Relaxed point defects in CaMgAl2Sn2N6 (Cm)

Each is one defect in a periodic cell, named by the atoms that it adds and removes. Nearby atoms may have rearranged, and its site needn't be the most stable one. Unless it was free, the lattice is the bulk crystal's, which may come from another functional.

Al in place of one Sn atom (Al25Ca12Mg12N72Sn23, charge -1), relaxed in r2SCAN:
144
Lattice="-5.9178 -10.195 -5.3355 -5.9178 10.195 -5.3355 11.8303 0 -5.2678" pbc="T T T"
N -1.022 -1.734 -13.954
N 1.924 -3.323 -13.942
N -0.883 1.749 -13.919
N 1.858 3.238 -13.914
N -3.988 0.013 -13.505
N 1.83 0.132 -13.42
Mg -1.866 0.038 -13.166
Sn 0.89 -1.68 -13.138
Al 0.869 1.785 -13.118
N 0.725 2.09 -11.249
N 3.709 -7.161 -11.075
N 1.372 -5.095 -11.118
N -2.212 -3.042 -11.111
N 3.707 -3.046 -11.088
N 0.746 -2.051 -11.103
N -5.174 -2.046 -11.122
N -7.527 0.001 -11.145
N -1.59 -0.002 -11.114
N 4.327 -0.001 -11.11
N -5.183 2.066 -11.13
N -2.223 3.038 -11.12
N 3.697 3.034 -11.085
N 1.379 5.109 -11.121
N 3.706 7.169 -11.093
Ca -0.946 -5.101 -10.665
Ca -3.889 0.019 -10.675
Ca 1.971 0.082 -10.716
Ca -0.939 5.084 -10.678
Ca 4.946 5.083 -10.651
Ca 4.971 -5.099 -10.619
Al -3.991 -3.435 -10.577
Al 1.926 -3.429 -10.557
Al -6.957 -1.653 -10.585
Al -1.027 -1.656 -10.564
Ca -9.851 0.063 -10.616
Al -6.953 1.654 -10.581
Al -0.993 1.672 -10.613
Al -3.99 3.444 -10.584
Al 1.893 3.414 -10.599
Al 1.93 6.762 -10.553
Al 4.916 -8.533 -10.491
Al 1.934 -6.751 -10.542
Al 4.877 -1.656 -10.54
Al 4.88 1.658 -10.545
Al 4.892 8.545 -10.533
N -3.983 -6.828 -8.668
N -3.992 -3.355 -8.654
N -6.958 -1.731 -8.664
N -6.948 1.739 -8.667
N -1.022 1.747 -8.67
N -3.992 3.362 -8.661
N 1.92 3.354 -8.657
N -3.991 6.845 -8.652
N -1.028 -8.45 -8.646
N 1.961 -6.84 -8.626
N 1.93 -3.358 -8.636
N 7.841 -3.368 -8.604
N -1.029 -1.746 -8.644
N 4.89 -1.742 -8.62
N 4.891 1.744 -8.625
N 7.85 3.365 -8.609
N 1.937 6.851 -8.633
N -1.025 8.464 -8.641
N -6.966 -5.098 -8.206
N -1.049 -5.1 -8.185
N 4.866 -5.092 -8.157
N -4.013 0.007 -8.197
N 1.904 0.01 -8.188
N 7.825 0.002 -8.153
N -6.992 5.076 -8.199
N -1.05 5.1 -8.198
N 4.865 5.1 -8.17
Sn -8.007 -3.333 -7.855
Mg -7.891 0.019 -7.878
Mg -1.923 0.006 -7.875
Sn -8.074 3.301 -7.865
Sn -2.086 3.333 -7.857
Mg -4.898 5.098 -7.864
Mg 1.038 5.103 -7.861
Sn 0.883 -8.422 -7.829
Sn -2.091 -6.86 -7.825
Sn 3.899 -6.906 -7.827
Mg 6.952 -5.157 -7.828
Mg -4.881 -5.099 -7.847
Mg 1.048 -5.103 -7.837
Sn -2.085 -3.335 -7.835
Sn 3.831 -3.339 -7.813
Sn -5.054 -1.754 -7.849
Sn 0.878 -1.756 -7.841
Sn 6.79 -1.767 -7.799
Mg 3.987 0.001 -7.849
Sn -5.056 1.771 -7.848
Sn 0.869 1.769 -7.834
Sn 6.79 1.769 -7.802
Sn 3.821 3.339 -7.835
Mg 6.95 5.12 -7.824
Sn -2.083 6.861 -7.842
Sn 3.845 6.873 -7.814
Sn 0.882 8.447 -7.824
N -5.176 -8.123 -5.852
N -2.224 -7.162 -5.791
N -4.539 -5.106 -5.807
N 1.358 -5.089 -5.795
N -2.213 -3.036 -5.798
N 3.704 -3.036 -5.774
N -5.172 -2.058 -5.811
N 0.749 -2.048 -5.8
N 6.666 -2.044 -5.761
N -1.586 0.004 -5.831
N 4.327 0.004 -5.804
N 10.258 0.012 -5.758
N -5.17 2.063 -5.809
N 0.741 2.068 -5.797
N 6.662 2.065 -5.765
N -2.216 3.044 -5.818
N 3.701 3.041 -5.795
N -4.552 5.109 -5.822
N 1.369 5.104 -5.818
N -2.207 7.148 -5.804
N -5.159 8.161 -5.808
Ca -3.903 0.004 -5.364
Ca -0.957 -5.109 -5.333
Al -3.989 -3.442 -5.256
Al -1.026 -1.652 -5.255
Ca 2.009 0.009 -5.348
Ca 7.945 0.011 -5.306
Al -1.035 1.663 -5.262
Al -3.989 3.448 -5.264
Ca -0.945 5.092 -5.348
Al -3.988 6.77 -5.257
Al -4.006 -6.776 -5.215
Al 1.925 -3.433 -5.238
Al 4.887 -1.652 -5.227
Al 4.883 1.661 -5.233
Al 1.929 3.447 -5.25
N -1.025 -1.738 -3.333
N -1.036 1.744 -3.344
N 1.906 0.009 -2.896
Sn -2.082 -3.341 -2.524
Sn 0.878 -1.747 -2.506
Mg -1.92 0.004 -2.529
Mg 3.981 0.005 -2.51
Sn 0.872 1.769 -2.531
Sn -2.083 3.333 -2.507
